Relaxed structures: Im-3m Fe(110) on I-42d CuAlTe2(110)

9 cells of Fe(110) on 1 of CuAlTe2(110), with [1-11] along [1-11]; the film is strained by −0.6% and −1.3% in the plane and +1.1% along its normal. The learned potential PET-MAD placed the film on the substrate, for up to three pairs of terminations. DFT then relaxed up to 6 Å on each side of the interface, with the rest of the substrate held and the rest of the film rigid, and the same atoms of each slab alone.

The interface (9 Al, 9 Cu, 54 Fe and 18 Te atoms), relaxed in r2SCAN+rVV10:
90
Lattice="7.3394 0 0 -2.4061 6.9338 0 0 0 43.2" pbc="T T F"
Te -0.092 2.566 6.726
Te 2.344 6.087 7.068
Cu 6.935 0.307 7.768
Al 1.873 3.648 7.859
Cu -0.842 3.397 9.02
Al 3.651 0.074 9.232
Te -1.187 5.999 9.241
Te 3.84 2.682 9.257
Te 0.058 2.599 11.319
Cu 2.492 3.472 11.302
Te 2.444 6.05 11.391
Al 4.923 6.899 11.362
Te 3.663 2.569 13.441
Cu 3.67 0 13.479
Al -1.203 3.467 13.479
Te -1.166 6.098 13.517
Cu 0 0 15.606
Te -0.007 2.569 15.644
Al 2.467 3.467 15.606
Te 2.504 6.098 15.569
Al 3.67 0 17.734
Cu -1.203 3.467 17.734
Te -1.21 6.036 17.696
Te 3.707 2.631 17.772
Te 0.081 2.58 19.791
Cu 2.479 3.513 19.84
Te 2.397 6.073 19.921
Al 4.914 6.881 19.868
Cu 3.439 0.179 21.823
Te 3.65 2.723 21.984
Al 6.198 3.28 21.994
Te -1.253 5.948 22.033
Te 0.301 2.197 24.012
Te 1.985 6.41 24.107
Cu 4.706 6.442 24.166
Al 3.669 3.992 24.351
Fe 5.976 0.717 26.117
Fe 0.323 5.321 26.107
Fe 1.076 0.596 26.185
Fe 3.515 0.726 26.233
Fe 1.948 2.951 26.157
Fe -0.586 3.05 26.249
Fe 5.228 5.191 26.241
Fe 2.807 5.255 26.289
Fe 4.381 2.928 26.365
Fe 0.28 1.809 28.23
Fe 2.717 1.811 28.249
Fe 1.101 4.117 28.226
Fe -0.504 6.423 28.229
Fe 1.938 6.431 28.248
Fe 4.391 6.45 28.235
Fe 5.179 1.788 28.278
Fe -1.338 4.122 28.277
Fe 3.547 4.126 28.289
Fe 1.085 0.651 30.268
Fe 3.526 0.652 30.277
Fe 5.978 0.651 30.281
Fe -0.529 2.959 30.277
Fe 1.91 2.965 30.274
Fe 4.359 2.962 30.292
Fe 0.292 5.276 30.271
Fe 2.738 5.278 30.279
Fe 5.184 5.28 30.275
Fe 0.271 1.807 32.299
Fe 2.718 1.807 32.299
Fe 5.164 1.807 32.299
Fe -1.346 4.118 32.299
Fe 1.1 4.118 32.299
Fe 3.546 4.118 32.299
Fe -0.517 6.43 32.299
Fe 1.929 6.43 32.299
Fe 4.375 6.43 32.299
Fe 1.08 0.651 34.339
Fe 3.526 0.651 34.339
Fe 5.973 0.651 34.339
Fe -0.538 2.963 34.339
Fe 1.909 2.963 34.339
Fe 4.355 2.963 34.339
Fe 0.291 5.274 34.339
Fe 2.738 5.274 34.339
Fe 5.184 5.274 34.339
Fe 0.271 1.807 36.378
Fe 2.718 1.807 36.378
Fe 5.164 1.807 36.378
Fe -1.346 4.118 36.378
Fe 1.1 4.118 36.378
Fe 3.546 4.118 36.378
Fe -0.517 6.43 36.378
Fe 1.929 6.43 36.378
Fe 4.375 6.43 36.378

The slab of I-42d CuAlTe2(110) alone (9 Al, 9 Cu and 18 Te atoms), relaxed in r2SCAN+rVV10:
36
Lattice="7.3394 0 0 -2.4061 6.9338 0 0 0 32" pbc="T T F"
Te -0.092 2.566 7.115
Te 2.344 6.087 7.457
Cu 6.935 0.307 8.157
Al 1.873 3.648 8.249
Cu -0.842 3.397 9.409
Al 3.651 0.074 9.621
Te 3.84 2.682 9.646
Te -1.187 5.999 9.63
Te 0.058 2.599 11.709
Cu 2.492 3.472 11.691
Te 2.444 6.05 11.78
Al 4.923 6.899 11.752
Te 3.663 2.569 13.83
Cu 3.67 0 13.868
Al -1.203 3.467 13.868
Te -1.166 6.098 13.906
Cu 0 0 15.996
Te -0.007 2.569 16.033
Al 2.467 3.467 15.996
Te 2.504 6.098 15.958
Al 3.67 0 18.123
Cu -1.203 3.467 18.123
Te -1.21 6.036 18.085
Te 3.707 2.631 18.161
Al 0.032 0.023 20.243
Te 0.018 2.653 20.214
Cu 2.475 3.435 20.294
Te 2.493 6.028 20.292
Te 3.655 2.432 22.352
Al 6.068 3.455 22.374
Te -1.12 6.086 22.373
Cu 1.449 6.615 22.601
Al 2.108 4 23.735
Cu 6.96 0.282 23.879
Te -0.033 2.729 24.537
Te 2.501 6.203 24.89

The strained slab of Im-3m Fe(110) alone (54 Fe atoms), relaxed in r2SCAN+rVV10:
54
Lattice="7.3394 0 0 -2.4061 6.9338 0 0 0 24" pbc="T T F"
Fe 1.006 0.661 6.924
Fe 3.452 0.661 6.924
Fe 5.899 0.661 6.924
Fe -0.612 2.972 6.924
Fe 1.835 2.972 6.924
Fe 4.281 2.972 6.924
Fe 0.217 5.283 6.924
Fe 2.664 5.283 6.924
Fe 5.11 5.283 6.924
Fe 0.197 1.817 8.951
Fe 2.643 1.817 8.951
Fe 5.09 1.817 8.951
Fe -1.421 4.128 8.951
Fe 1.026 4.128 8.951
Fe 3.472 4.128 8.951
Fe -0.592 6.439 8.951
Fe 1.855 6.439 8.951
Fe 4.301 6.439 8.951
Fe 1.006 0.661 10.983
Fe 3.452 0.661 10.983
Fe 5.899 0.661 10.983
Fe -0.612 2.972 10.983
Fe 1.835 2.972 10.983
Fe 4.281 2.972 10.983
Fe 0.217 5.284 10.983
Fe 2.664 5.284 10.983
Fe 5.11 5.284 10.983
Fe 0.197 1.817 13.02
Fe 2.643 1.817 13.02
Fe 5.09 1.817 13.02
Fe -1.421 4.128 13.02
Fe 1.026 4.128 13.02
Fe 3.472 4.128 13.02
Fe -0.592 6.439 13.02
Fe 1.855 6.439 13.02
Fe 4.301 6.439 13.02
Fe 1.006 0.661 15.06
Fe 3.452 0.661 15.06
Fe 5.899 0.661 15.06
Fe -0.612 2.972 15.06
Fe 1.835 2.972 15.06
Fe 4.281 2.972 15.06
Fe 0.217 5.284 15.06
Fe 2.664 5.284 15.06
Fe 5.11 5.284 15.06
Fe 0.197 1.817 17.1
Fe 2.643 1.817 17.1
Fe 5.09 1.817 17.1
Fe -1.421 4.128 17.1
Fe 1.026 4.128 17.1
Fe 3.472 4.128 17.1
Fe -0.592 6.439 17.1
Fe 1.855 6.439 17.1
Fe 4.301 6.439 17.1
